Relaxed structures from a DFT study of the coincidence interface of Al(111) with Al-terminated α-Al2O3(0001)

They can include metastable forms and reference structures, such as a clean host or a free molecule. Learned potentials proposed many of the starting structures, and made any amorphous part.

A slab (Al84O48), relaxed in r2SCAN with the first 132 atoms held:
132
Lattice="8.4746 4.8928 0 -8.4746 4.8928 0 0 0 29.7952" pbc="T T F"
Al -2.827 3.259 6.154
Al 7.056 5.71 6.154
Al -0.008 3.257 6.154
Al 2.818 3.263 6.154
Al -7.064 5.705 6.154
Al -4.246 5.703 6.154
Al -1.419 5.71 6.154
Al 1.41 5.705 6.154
Al 4.229 5.703 6.154
Al -0.008 8.15 6.154
Al -2.827 8.151 6.154
Al 2.818 8.156 6.154
Al -1.418 2.444 8.502
Al 1.407 2.444 8.508
Al 4.232 2.444 8.512
Al -5.655 4.89 8.502
Al -2.83 4.89 8.508
Al -0.006 4.89 8.512
Al 2.819 4.89 8.502
Al 5.644 4.89 8.508
Al 8.469 4.89 8.512
Al -1.418 7.337 8.502
Al 1.407 7.337 8.508
Al 4.232 7.337 8.512
Al -0.008 1.635 10.819
Al -4.245 4.081 10.819
Al -1.422 4.07 10.819
Al 1.413 4.074 10.819
Al 4.229 4.081 10.819
Al -5.66 6.516 10.819
Al -2.824 6.52 10.819
Al -0.008 6.528 10.819
Al 2.815 6.516 10.819
Al 5.651 6.52 10.819
Al -1.422 8.963 10.819
Al 1.413 8.967 10.819
Al -1.377 0.832 13.133
Al -2.835 3.215 13.133
Al -5.615 3.278 13.133
Al -0.042 3.285 13.133
Al 2.86 3.278 13.133
Al -7.072 5.661 13.133
Al -4.28 5.732 13.133
Al -1.377 5.725 13.133
Al 1.403 5.661 13.133
Al 4.195 5.732 13.133
Al -2.835 8.108 13.133
Al -0.042 8.178 13.133
Al 1.407 2.444 15.201
Al -2.83 4.89 15.201
Al 5.644 4.89 15.201
Al 1.407 7.337 15.201
Al 4.232 2.444 15.554
Al -0.006 4.89 15.554
Al 8.469 4.89 15.554
Al 4.232 7.337 15.554
O 0.109 1.695 16.46
O 2.705 1.695 16.46
O 1.407 3.942 16.46
O -4.128 4.141 16.46
O -1.533 4.141 16.46
O 4.347 4.141 16.46
O 6.942 4.141 16.46
O -2.831 6.389 16.46
O 5.644 6.389 16.46
O 0.109 6.588 16.46
O 2.705 6.588 16.46
O 1.407 8.835 16.46
Al -1.418 2.444 17.24
Al -5.655 4.89 17.24
Al 2.819 4.89 17.24
Al -1.418 7.337 17.24
Al 1.407 2.444 17.828
Al -2.83 4.89 17.828
Al 5.644 4.89 17.828
Al 1.407 7.337 17.828
O -1.412 0.951 18.601
O -2.714 3.185 18.601
O -0.128 3.196 18.601
O -5.649 3.398 18.601
O 2.825 3.398 18.601
O -6.951 5.632 18.601
O -4.365 5.642 18.601
O 1.523 5.632 18.601
O 4.109 5.642 18.601
O -1.412 5.844 18.601
O -2.714 8.078 18.601
O -0.128 8.089 18.601
Al 4.232 2.444 19.433
Al -0.006 4.89 19.433
Al 8.469 4.89 19.433
Al 4.232 7.337 19.433
Al -1.418 2.444 19.879
Al -5.655 4.89 19.879
Al 2.819 4.89 19.879
Al -1.418 7.337 19.879
O -0.018 1.514 20.76
O -2.923 1.696 20.76
O -4.255 3.961 20.76
O 4.219 3.961 20.76
O -7.16 4.143 20.76
O -1.313 4.121 20.76
O 1.314 4.143 20.76
O -0.018 6.407 20.76
O -5.55 6.568 20.76
O -2.923 6.589 20.76
O 2.924 6.568 20.76
O -1.313 9.014 20.76
Al 1.407 2.444 21.77
Al -2.83 4.89 21.77
Al 5.644 4.89 21.77
Al 1.407 7.337 21.77
Al 4.232 2.444 22.044
Al -0.006 4.89 22.044
Al 8.469 4.89 22.044
Al 4.232 7.337 22.044
O 1.361 0.886 22.866
Al -1.418 2.444 22.927
O 2.779 3.183 22.866
O -2.877 3.332 22.866
O 0.08 3.263 22.866
O 5.598 3.332 22.866
Al -5.655 4.89 22.927
Al 2.819 4.89 22.927
O -1.458 5.63 22.866
O 7.017 5.63 22.866
O -4.157 5.709 22.866
O 4.318 5.709 22.866
O 1.361 5.779 22.866
Al -1.418 7.337 22.927
O 2.779 8.076 22.866
O 0.08 8.156 22.866

A slab (Al84O48), relaxed in r2SCAN with the first 132 atoms held:
132
Lattice="8.4746 4.8928 0 -8.4746 4.8928 0 0 0 29.7952" pbc="T T F"
Al 5.652 6.52 6.128
Al -1.415 8.968 6.128
Al 0.001 1.631 6.128
Al -4.236 4.078 6.128
Al -1.415 4.075 6.128
Al 1.414 4.073 6.128
Al 4.239 4.078 6.128
Al -5.652 6.521 6.128
Al -2.823 6.52 6.128
Al 0.001 6.524 6.128
Al 2.822 6.521 6.128
Al 1.414 8.966 6.128
Al -1.411 0.814 8.482
Al -5.648 3.26 8.482
Al -2.825 3.259 8.482
Al -0.001 3.261 8.482
Al 2.826 3.26 8.482
Al -7.062 5.705 8.482
Al -4.238 5.707 8.482
Al -1.411 5.707 8.482
Al 1.412 5.705 8.482
Al 4.237 5.707 8.482
Al -2.825 8.151 8.482
Al -0.001 8.154 8.482
Al -1.412 2.444 10.82
Al 1.413 2.444 10.753
Al -5.65 4.891 10.82
Al -2.825 4.891 10.753
Al 0 4.891 10.807
Al 2.825 4.891 10.82
Al 5.65 4.891 10.753
Al -4.237 7.337 10.807
Al -1.412 7.337 10.82
Al 1.413 7.337 10.753
Al 4.238 7.337 10.807
Al 0 9.784 10.807
Al 0.032 1.603 13.116
Al 2.832 1.669 13.116
Al -4.206 4.049 13.116
Al 4.269 4.049 13.116
Al -1.405 4.115 13.116
Al 1.374 4.061 13.116
Al 7.069 4.115 13.116
Al -2.863 6.508 13.116
Al 0.032 6.496 13.116
Al 5.612 6.508 13.116
Al 2.832 6.562 13.116
Al 1.374 8.954 13.116
Al -1.412 2.444 15.186
Al -5.65 4.891 15.186
Al 2.825 4.891 15.186
Al -1.412 7.337 15.186
Al 0 4.891 15.541
Al -4.237 7.337 15.541
Al 4.238 7.337 15.541
Al 0 9.784 15.541
O -1.412 0.946 16.446
O -2.71 3.193 16.446
O -0.115 3.194 16.446
O -5.649 3.393 16.446
O 2.825 3.393 16.446
O -6.947 5.64 16.446
O -4.352 5.64 16.446
O 1.528 5.64 16.446
O 4.123 5.64 16.446
O -1.412 5.839 16.446
O -2.71 8.086 16.446
O -0.115 8.086 16.446
Al 1.413 2.444 17.226
Al -2.825 4.891 17.226
Al 5.65 4.891 17.226
Al 1.413 7.337 17.226
Al -1.412 2.444 17.813
Al -5.65 4.891 17.813
Al 2.825 4.891 17.813
Al -1.412 7.337 17.813
O 0.123 1.693 18.586
O 2.709 1.703 18.586
O 1.407 3.937 18.586
O -4.114 4.139 18.586
O -1.529 4.15 18.586
O 4.36 4.139 18.586
O 6.946 4.15 18.586
O -2.831 6.384 18.586
O 5.644 6.384 18.586
O 0.123 6.586 18.586
O 2.709 6.596 18.586
O 1.407 8.83 18.586
Al 0 4.891 19.419
Al -4.237 7.337 19.419
Al 4.238 7.337 19.419
Al 0 9.784 19.419
Al 1.413 2.444 19.865
Al -2.825 4.891 19.865
Al 5.65 4.891 19.865
Al 1.413 7.337 19.865
O 1.308 0.767 20.746
O -2.93 3.214 20.746
O 2.918 3.192 20.746
O 5.545 3.214 20.746
O 0.013 3.374 20.746
O -1.32 5.638 20.746
O 7.155 5.638 20.746
O 1.308 5.66 20.746
O -4.225 5.82 20.746
O 4.25 5.82 20.746
O 2.918 8.085 20.746
O 0.013 8.267 20.746
Al -1.412 2.444 21.756
Al -5.65 4.891 21.756
Al 2.825 4.891 21.756
Al -1.412 7.337 21.756
Al 0 4.891 22.031
Al -4.237 7.337 22.031
Al 4.238 7.337 22.031
Al 0 9.784 22.031
O -0.086 1.625 22.852
O -2.785 1.705 22.852
Al 1.413 2.444 22.914
O -1.366 4.003 22.852
O -4.323 4.072 22.852
O 4.152 4.072 22.852
O -7.022 4.151 22.852
O 1.453 4.151 22.852
Al -2.825 4.891 22.914
Al 5.65 4.891 22.914
O -5.604 6.449 22.852
O 2.871 6.449 22.852
O -0.086 6.518 22.852
O -2.785 6.598 22.852
Al 1.413 7.337 22.914
O -1.366 8.895 22.852

A slab (Al84O48), relaxed in r2SCAN with the first 132 atoms held:
132
Lattice="8.4746 4.8928 0 -8.4746 4.8928 0 0 0 29.7952" pbc="T T F"
Al -1.409 0.82 6.262
Al -2.816 3.258 6.269
Al -5.655 3.265 6.268
Al 0.005 3.255 6.269
Al 2.83 3.269 6.26
Al 5.658 3.269 6.269
Al -7.057 5.707 6.262
Al -4.242 5.706 6.27
Al -1.408 5.717 6.271
Al 1.42 5.704 6.261
Al 4.233 5.708 6.261
Al -0.001 8.155 6.261
Al -1.41 2.443 8.61
Al 1.415 2.445 8.62
Al 4.236 2.452 8.624
Al -8.472 4.893 8.612
Al -5.65 4.896 8.61
Al -2.822 4.893 8.611
Al 0.008 4.895 8.625
Al 2.828 4.894 8.6
Al 5.655 4.895 8.62
Al -1.406 7.342 8.61
Al 1.413 7.342 8.619
Al 4.239 7.335 8.624
Al -2.816 1.633 10.937
Al 0.006 1.632 10.918
Al -4.237 4.085 10.911
Al -1.415 4.071 10.91
Al 1.427 4.081 10.927
Al 4.232 4.087 10.927
Al 7.063 4.081 10.918
Al -5.65 6.519 10.937
Al -2.815 6.524 10.909
Al -0.001 6.53 10.936
Al 2.824 6.514 10.926
Al 1.414 8.968 10.919
Al -1.358 0.853 13.244
Al -5.621 3.27 13.207
Al -2.815 3.26 13.232
Al -0.016 3.281 13.204
Al -7.053 5.645 13.245
Al -4.241 5.703 13.23
Al -1.412 5.717 13.224
Al -2.829 8.129 13.205
Al -0.055 8.182 13.246
Al 2.882 3.272 13.257
Al 1.397 5.659 13.253
Al 4.205 5.751 13.255
Al 1.429 2.411 15.304
Al 5.674 4.922 15.304
Al 1.381 7.347 15.305
Al 4.209 2.506 15.637
Al -2.829 4.892 15.555
Al 0.07 4.887 15.629
Al 4.2 7.289 15.637
Al -8.47 4.89 15.702
O -4.227 4.062 16.386
O -1.401 4.096 16.372
O -2.842 6.524 16.376
O 1.436 3.932 16.55
O 0.12 1.697 16.575
O 2.728 1.682 16.583
O 6.944 4.145 16.575
O 4.355 4.171 16.553
O 5.658 6.412 16.576
O 0.096 6.58 16.571
O 2.69 6.576 16.555
O 1.415 8.833 16.583
Al -1.43 2.554 17.306
Al -5.542 4.859 17.343
Al 2.826 4.891 17.334
Al -1.49 7.267 17.312
Al 1.405 2.417 17.912
Al 5.68 4.89 17.914
Al 1.401 7.365 17.913
O -1.403 0.931 18.729
O -0.126 3.2 18.694
O -5.633 3.402 18.706
O 2.809 3.418 18.693
O -6.948 5.642 18.729
O 4.126 5.625 18.702
O 1.546 5.654 18.701
O -2.715 8.065 18.703
O -0.123 8.086 18.711
O -2.707 3.17 18.753
O -4.363 5.655 18.764
O -1.391 5.838 18.757
Al 4.195 2.498 19.509
Al -2.824 4.888 19.453
Al 0.061 4.887 19.495
Al 4.211 7.294 19.498
Al 0.009 9.771 19.525
Al -1.408 2.373 19.969
Al -5.706 4.938 20.034
Al 2.827 4.898 19.989
Al -1.356 7.366 19.971
O -4.116 4.044 20.752
O -1.424 4.172 20.763
O 1.288 4.167 20.845
O -2.893 6.442 20.771
O 2.965 6.594 20.846
O 1.286 9.035 20.836
O -0.023 1.521 20.88
O -2.907 1.679 20.905
O 2.922 1.734 20.858
O 4.23 3.939 20.852
O 0.004 6.427 20.9
O -1.314 8.995 20.882
Al 1.404 2.428 21.888
Al 5.655 4.861 21.867
Al 1.45 7.392 21.885
Al -2.87 4.9 22.14
Al 0.027 4.941 22.132
Al 4.156 2.42 22.164
Al -8.433 4.894 22.161
Al 4.248 7.317 22.152
O -5.644 3.262 22.873
O 0.039 3.292 22.907
O 5.593 3.271 22.909
O 1.393 0.89 22.95
O 2.751 3.213 22.987
O -2.865 3.303 23.017
O -1.433 5.644 23.008
O 7.028 5.587 22.99
O -4.215 5.715 23.002
O 4.33 5.692 22.983
O 1.389 5.806 22.978
O 0.116 8.169 22.997
Al -1.407 2.395 23.054
Al 2.826 4.907 23.136
Al -1.382 7.361 23.055
Al -5.691 4.889 23.618

A slab (Al107O48), relaxed in r2SCAN with the first 155 atoms held:
155
Lattice="8.4746 4.8928 0 -8.4746 4.8928 0 0 0 31.3328" pbc="T T F"
Al -5.656 4.891 5.087
Al 4.233 7.335 5.077
Al -1.422 2.442 5.072
Al 1.407 2.445 5.086
Al 4.232 2.449 5.077
Al -2.831 4.891 5.086
Al -0.007 4.891 5.092
Al 2.822 4.891 5.072
Al 5.643 4.891 5.058
Al 8.464 4.891 5.077
Al -1.42 7.342 5.072
Al 1.405 7.338 5.086
Al -0.01 1.625 7.395
Al 2.819 1.636 7.399
Al -4.239 4.073 7.399
Al -1.421 4.076 7.399
Al 1.407 4.075 7.399
Al 4.235 4.077 7.388
Al 7.052 4.08 7.388
Al -2.834 6.528 7.395
Al -0.006 6.524 7.399
Al 2.824 6.522 7.395
Al 5.642 6.518 7.388
Al 1.4 8.966 7.399
Al 1.407 0.816 9.67
Al -2.829 3.254 9.668
Al -0.006 3.257 9.671
Al 2.823 3.266 9.668
Al 5.645 3.261 9.664
Al -4.243 5.705 9.67
Al -1.422 5.708 9.671
Al 1.409 5.709 9.671
Al 4.23 5.705 9.664
Al 7.054 5.709 9.664
Al -0.014 8.155 9.668
Al 2.816 8.154 9.67
Al -0.003 0.006 11.971
Al -1.413 2.446 11.966
Al 1.409 2.447 11.979
Al -5.656 4.891 11.976
Al -2.831 4.887 11.979
Al -0.007 4.891 11.985
Al 2.815 4.896 11.966
Al 5.643 4.891 11.956
Al -4.239 7.332 11.971
Al -1.421 7.333 11.966
Al 1.402 7.34 11.979
Al 4.223 7.337 11.971
Al 4.234 4.074 14.227
Al 7.056 4.08 14.227
Al 5.64 6.521 14.227
Al -0.004 1.633 14.269
Al 2.817 1.636 14.269
Al -4.238 4.074 14.269
Al -1.428 4.083 14.271
Al 1.405 4.065 14.271
Al -2.829 6.518 14.269
Al 0.004 6.527 14.271
Al 2.814 6.523 14.269
Al 1.401 8.965 14.269
Al -5.605 3.263 16.549
Al 5.661 3.286 16.522
Al -7.092 5.662 16.549
Al 4.244 5.678 16.522
Al 7.024 5.71 16.522
Al -4.271 5.75 16.549
Al -2.843 3.195 16.558
Al -0.067 3.271 16.556
Al 2.881 3.284 16.558
Al 1.427 5.65 16.556
Al -1.38 5.754 16.556
Al -0.058 8.196 16.558
Al 1.395 2.435 18.621
Al -2.835 4.906 18.621
Al 1.42 7.334 18.621
Al 4.237 2.526 19.04
Al -0.007 4.891 18.987
Al 8.395 4.857 19.04
Al 4.297 7.292 19.04
O 0.101 1.688 19.811
O 2.698 1.692 19.82
O 1.389 3.937 19.831
O -4.13 4.149 19.82
O -1.531 4.161 19.831
O -2.835 6.4 19.811
O 0.123 6.577 19.831
O 2.714 6.587 19.811
O 1.412 8.833 19.82
O 4.259 4.104 19.866
O 7.017 4.087 19.866
O 5.653 6.484 19.866
Al -1.432 2.442 20.638
Al -5.656 4.891 20.626
Al 2.828 4.882 20.638
Al -1.415 7.351 20.638
Al 5.643 4.891 20.89
Al 1.399 2.444 21.242
Al -2.829 4.898 21.242
Al 1.41 7.333 21.242
O -1.407 0.967 21.94
O 4.092 5.641 21.94
O -2.705 8.067 21.94
O -2.714 3.216 21.999
O -0.13 3.205 21.968
O -5.641 3.399 21.962
O 2.798 3.384 21.999
O -6.956 5.624 21.962
O 1.516 5.627 21.968
O -4.372 5.651 21.962
O -1.405 5.842 21.968
O -0.104 8.074 21.999
Al 4.252 2.471 22.79
Al -0.007 4.891 22.824
Al 8.435 4.897 22.79
Al 4.242 7.306 22.79
Al -1.426 2.434 23.25
Al -5.656 4.891 23.264
Al 2.831 4.891 23.25
Al -1.425 7.349 23.25
O -0.019 1.517 24.124
O -2.93 1.695 24.123
O -4.259 3.966 24.135
O 4.224 3.958 24.123
O -7.157 4.144 24.135
O -1.31 4.12 24.135
O 1.313 4.148 24.135
O -0.023 6.406 24.135
O -5.553 6.564 24.135
O -2.923 6.589 24.124
O 2.922 6.568 24.124
O -1.313 9.022 24.123
Al 1.407 2.446 25.143
Al -2.831 4.89 25.143
Al 5.643 4.891 25.127
Al 1.405 7.339 25.143
Al 4.23 2.443 25.409
Al -0.007 4.891 25.424
Al 8.47 4.892 25.409
Al 4.23 7.34 25.409
O 1.358 0.888 26.236
O 2.78 3.187 26.234
O -2.877 3.33 26.234
O 0.08 3.263 26.242
O 5.598 3.334 26.227
O -1.461 5.631 26.242
O 7.015 5.631 26.227
O -4.156 5.711 26.236
O 4.317 5.71 26.227
O 1.36 5.781 26.242
O 2.778 8.075 26.236
O 0.076 8.158 26.234
Al -1.418 2.444 26.304
Al -5.656 4.891 26.287
Al 2.819 4.893 26.304
Al -1.421 7.338 26.304

A slab (Al108O48), relaxed in r2SCAN with the first 156 atoms held:
156
Lattice="8.4746 4.8928 0 -8.4746 4.8928 0 0 0 31.3866" pbc="T T F"
Al -5.658 4.892 5.071
Al 4.229 7.338 5.078
Al -1.42 2.445 5.071
Al 1.405 2.445 5.077
Al 4.229 2.445 5.078
Al -2.833 4.892 5.077
Al -0.008 4.892 5.078
Al 2.817 4.892 5.071
Al 5.642 4.892 5.077
Al 8.467 4.892 5.078
Al -1.42 7.338 5.071
Al 1.405 7.338 5.077
Al -0.005 1.627 7.403
Al 2.818 1.634 7.403
Al -4.242 4.074 7.403
Al -1.42 4.08 7.403
Al 1.401 4.075 7.403
Al 4.233 4.074 7.403
Al 7.055 4.08 7.403
Al -2.837 6.521 7.403
Al -0.005 6.52 7.403
Al 2.818 6.527 7.403
Al 5.638 6.521 7.403
Al 1.401 8.968 7.403
Al 1.407 0.814 9.685
Al -2.83 3.26 9.685
Al -0.01 3.259 9.685
Al 2.816 3.263 9.685
Al 5.644 3.26 9.685
Al -4.247 5.705 9.685
Al -1.421 5.71 9.685
Al 1.407 5.707 9.685
Al 4.228 5.705 9.685
Al 7.053 5.71 9.685
Al -0.01 8.152 9.685
Al 2.816 8.156 9.685
Al -1.42 2.445 11.989
Al 1.405 2.445 11.995
Al 4.229 2.445 11.994
Al -5.658 4.892 11.989
Al -2.833 4.892 11.995
Al -0.008 4.892 11.994
Al 2.817 4.892 11.989
Al 5.642 4.892 11.995
Al 8.467 4.892 11.994
Al -1.42 7.338 11.989
Al 1.405 7.338 11.995
Al 4.229 7.338 11.994
Al -0.002 1.634 14.282
Al 2.81 1.633 14.282
Al -4.239 4.081 14.282
Al -1.427 4.08 14.282
Al 1.405 4.069 14.282
Al 4.236 4.081 14.282
Al 7.047 4.08 14.282
Al -2.832 6.515 14.282
Al -0.002 6.527 14.282
Al 2.81 6.526 14.282
Al 5.642 6.515 14.282
Al 1.405 8.962 14.282
Al -1.381 0.833 16.572
Al -2.836 3.217 16.572
Al -5.618 3.28 16.572
Al -0.044 3.286 16.572
Al 2.856 3.28 16.572
Al -7.074 5.664 16.572
Al -4.281 5.732 16.572
Al -1.381 5.726 16.572
Al 1.401 5.664 16.572
Al 4.193 5.732 16.572
Al -2.836 8.11 16.572
Al -0.044 8.178 16.572
Al 1.405 2.445 18.628
Al -2.833 4.892 18.628
Al 5.642 4.892 18.628
Al 1.405 7.338 18.628
Al 4.229 2.445 18.973
Al -0.008 4.892 18.973
Al 8.467 4.892 18.973
Al 4.229 7.338 18.973
O 0.107 1.695 19.882
O 2.703 1.697 19.882
O 1.403 3.944 19.882
O -4.13 4.141 19.882
O -1.534 4.144 19.882
O 4.345 4.141 19.882
O 6.94 4.144 19.882
O -2.834 6.39 19.882
O 5.641 6.39 19.882
O 0.107 6.588 19.882
O 2.703 6.59 19.882
O 1.403 8.837 19.882
Al -1.42 2.445 20.661
Al -5.658 4.892 20.661
Al 2.817 4.892 20.661
Al -1.42 7.338 20.661
Al 1.405 2.445 21.251
Al -2.833 4.892 21.251
Al 5.642 4.892 21.251
Al 1.405 7.338 21.251
O -1.414 0.952 22.022
O -2.716 3.187 22.022
O -0.13 3.197 22.022
O -5.652 3.399 22.022
O 2.823 3.399 22.022
O -6.954 5.633 22.022
O -4.368 5.643 22.022
O 1.521 5.633 22.022
O 4.107 5.643 22.022
O -1.414 5.845 22.022
O -2.716 8.08 22.022
O -0.13 8.09 22.022
Al 4.229 2.445 22.854
Al -0.008 4.892 22.854
Al 8.467 4.892 22.854
Al 4.229 7.338 22.854
Al -1.42 2.445 23.302
Al -5.658 4.892 23.302
Al 2.817 4.892 23.302
Al -1.42 7.338 23.302
O -0.02 1.516 24.182
O -2.925 1.698 24.182
O -4.258 3.962 24.182
O 4.217 3.962 24.182
O -7.163 4.144 24.182
O -1.315 4.122 24.182
O 1.312 4.144 24.182
O -0.02 6.409 24.182
O -5.553 6.569 24.182
O -2.925 6.591 24.182
O 2.922 6.569 24.182
O -1.315 9.015 24.182
Al 1.405 2.445 25.192
Al -2.833 4.892 25.192
Al 5.642 4.892 25.192
Al 1.405 7.338 25.192
Al 4.229 2.445 25.466
Al -0.008 4.892 25.466
Al 8.467 4.892 25.466
Al 4.229 7.338 25.466
O 1.359 0.887 26.288
O 2.777 3.185 26.288
O -2.879 3.334 26.288
O 0.078 3.264 26.288
O 5.596 3.334 26.288
O -1.46 5.631 26.288
O 7.014 5.631 26.288
O -4.159 5.711 26.288
O 4.315 5.711 26.288
O 1.359 5.78 26.288
O 2.777 8.077 26.288
O 0.078 8.157 26.288
Al -1.42 2.445 26.35
Al -5.658 4.892 26.35
Al 2.817 4.892 26.35
Al -1.42 7.338 26.35

A slab (Al106O48), relaxed in r2SCAN with the first 154 atoms held:
154
Lattice="8.4746 4.8928 0 -8.4746 4.8928 0 0 0 31.4075" pbc="T T F"
Al -5.599 4.828 5.063
Al 4.285 7.277 5.083
Al -1.361 2.383 5.072
Al 1.462 2.381 5.066
Al -2.777 4.828 5.068
Al 0.048 4.824 5.069
Al 2.87 4.824 5.077
Al 5.699 4.825 5.085
Al -4.191 7.27 5.067
Al -1.365 7.27 5.074
Al 1.461 7.273 5.076
Al 0.051 9.719 5.079
Al 0.053 1.568 7.387
Al -4.19 4.014 7.384
Al -1.361 4.012 7.382
Al 1.457 4.01 7.383
Al 4.285 4.006 7.387
Al -5.598 6.457 7.38
Al -2.78 6.454 7.385
Al 0.048 6.455 7.386
Al 2.869 6.461 7.39
Al 5.699 6.461 7.39
Al -1.364 8.905 7.388
Al 1.463 8.908 7.385
Al 2.867 3.195 9.65
Al -2.776 3.201 9.652
Al 0.041 3.199 9.651
Al -7.01 5.642 9.655
Al -4.196 5.645 9.653
Al -1.366 5.646 9.654
Al 1.459 5.64 9.655
Al 4.286 5.641 9.661
Al 7.11 5.645 9.658
Al -2.778 8.091 9.656
Al 0.051 8.087 9.657
Al 2.875 8.094 9.655
Al -1.371 2.385 11.946
Al 1.457 2.383 11.948
Al -5.604 4.827 11.951
Al -2.78 4.83 11.951
Al 0.041 4.829 11.963
Al 2.873 4.827 11.96
Al 5.696 4.831 11.974
Al -4.195 7.281 11.956
Al -1.36 7.281 11.957
Al 1.462 7.275 11.962
Al 4.293 7.271 11.97
Al 0.048 9.72 11.97
Al 0.049 1.566 14.231
Al -4.182 4.01 14.238
Al -1.357 4.015 14.244
Al 1.449 4.016 14.239
Al -5.596 6.466 14.226
Al -2.788 6.467 14.223
Al 0.048 6.461 14.238
Al 2.865 6.468 14.235
Al 1.46 8.899 14.237
Al 4.286 4.008 14.27
Al 5.695 6.463 14.274
Al -1.373 8.918 14.268
Al -5.598 3.234 16.526
Al 2.857 3.191 16.547
Al -4.191 5.615 16.531
Al -1.391 5.629 16.503
Al 1.455 5.625 16.528
Al -6.968 5.673 16.491
Al 4.248 5.663 16.513
Al 0.029 8.075 16.512
Al -1.273 0.785 16.571
Al -2.761 3.202 16.569
Al 0.058 3.214 16.564
Al -2.808 8.014 16.579
Al 5.696 4.864 18.626
Al 1.456 7.344 18.853
Al 0.008 0.148 19.001
Al -4.113 2.531 19.02
Al -0.002 4.754 19.065
Al -4.19 7.282 19.135
O -7.058 4.087 19.605
O 0.041 6.508 19.582
O 2.879 6.546 19.617
O 2.837 1.647 19.84
O -1.452 4.079 19.847
O 7.003 4.139 19.83
O 4.393 4.155 19.822
O 5.697 6.373 19.808
O 0.074 1.684 19.872
O -4.185 4.084 19.883
O 1.453 4.074 19.871
O -2.77 6.504 19.875
Al -1.278 7.293 20.537
Al -1.369 2.457 20.623
Al -5.68 4.849 20.556
Al 2.824 5.005 20.583
Al 1.486 2.469 20.842
Al -2.815 4.914 20.858
Al 5.653 4.869 21.223
O -2.652 3.166 21.937
O 2.864 3.406 21.939
O -6.865 5.622 21.898
O -1.344 5.879 21.921
O -1.419 0.902 22.015
O -0.075 3.136 21.967
O -4.279 5.62 21.976
O 4.12 5.665 21.965
O -2.727 8.126 22.039
O -0.111 8.139 22.035
O -5.62 3.365 22.057
O 1.534 5.644 22.055
Al 0.103 0.109 22.663
Al -4.134 2.468 22.737
Al -0.032 4.807 22.693
Al -4.252 7.307 22.73
Al 1.421 7.344 22.767
Al -1.392 2.433 23.227
Al 2.822 4.81 23.216
Al -5.531 4.917 23.193
Al -1.468 7.35 23.176
O 1.348 8.923 24.022
O -0.001 1.421 24.091
O -2.93 1.7 24.126
O -1.255 4.133 24.083
O 0.119 6.513 24.051
O -5.519 6.552 24.113
O 2.803 6.613 24.093
O -4.204 3.962 24.158
O 4.175 3.997 24.194
O 1.349 4.106 24.171
O -2.891 6.6 24.153
O -1.383 8.832 24.357
Al 1.428 2.404 25.111
Al -2.779 4.909 25.123
Al 5.602 4.883 25.198
Al -4.198 2.485 25.394
Al 0.031 4.847 25.382
Al -4.24 7.324 25.419
Al 1.437 7.309 25.435
Al -0.024 9.756 25.393
Al -1.45 7.45 25.97
O -1.389 5.71 26.097
O 1.38 0.828 26.163
O 0.087 3.221 26.213
O -2.83 3.353 26.241
Al 2.846 4.811 26.223
O 7.017 5.631 26.243
O -4.113 5.703 26.24
O 4.281 5.751 26.21
O 2.765 3.107 26.258
O 5.524 3.346 26.302
Al -5.606 4.906 26.329
O 1.383 5.712 26.286
O 2.837 8.089 26.295
O 0.111 8.166 26.3
Al -1.408 2.432 26.378
